Cubic Fr2PdBr6 from first principles

The starting structure is a guess, made by putting other elements into another crystal's structure, with its cell estimated from like compounds, by learned potentials and a fit to DFT's volumes.

How was it computed?
HSE06: hybrid DFT (our DFT code), gave the structure
r2SCAN: meta-GGA DFT (our DFT code), relaxed for itself
r2SCAN+D3(BJ)+SOC: meta-GGA DFT (our DFT code), at the HSE06 geometry

Computing times, on virtual CPUs of a shared AMD EPYC server
Method | k-points | One run
HSE06 (our DFT code) | 5×5×5 | 39 s on 8 CPUs
HSE06 (VASP) | 2×2×2 | not given
r2SCAN (our DFT code) | 5×5×5 | 35 s on 1 CPU
r2SCAN+D3(BJ)+SOC (our DFT code) | 5×5×5 | 46 s on 2 CPUs
One run is the wall time to compute the 9-atom cell from scratch, at fixed geometry with those k-points, plus any analysis of its bands, orbitals and charges, which differs between methods. Semilocal runs correct the energies, forces and stresses of HSE06 (VASP) for a coarse k-mesh, and a single run's time leaves them out.

The formation energy's elemental references include the Br2 molecule.

Where are the atoms?
The crystal is cubic (Fm-3m). Its primitive cell in extended XYZ format, in Å:
9
Lattice="0 5.5468 5.5468 5.5468 0 5.5468 5.5468 5.5468 0" pbc="T T T"
Br 2.476 5.547 5.547
Br 8.618 5.547 5.547
Br 5.547 2.476 5.547
Br 5.547 8.618 5.547
Br 5.547 5.547 2.476
Br 5.547 5.547 8.618
Pd 0 0 0
Fr 2.773 2.773 2.773
Fr 8.32 8.32 8.32

What is known of its stability?
At 0 K, PBEsol in our DFT code finds no imaginary vibration at the zone centre, though the machine-learned potential PET-MAD-S 1.6+D3(BJ) finds a vibration that is very soft or unstable.

What does the calculation predict?
Property | Method and value
Band gap (eV) | HSE06 gives 1.92, r2SCAN gives 0.98, r2SCAN+D3(BJ)+SOC gives 1.06
Formation energy (eV/atom) | HSE06 gives −1.143, r2SCAN gives −1.283
Volume per atom (Å³) | HSE06 gives 37.92, r2SCAN gives 36.31
Harmonic-mean electron mass (m_e) | r2SCAN gives 0.698

In HSE06 the gap is nearly direct; the valence edge is mainly Br p; the conduction edge is mainly Pd d and Br p. The machine-learned potential PET-MAD-S 1.6+D3(BJ) disagrees on the volume per atom, giving 33.53 Å³.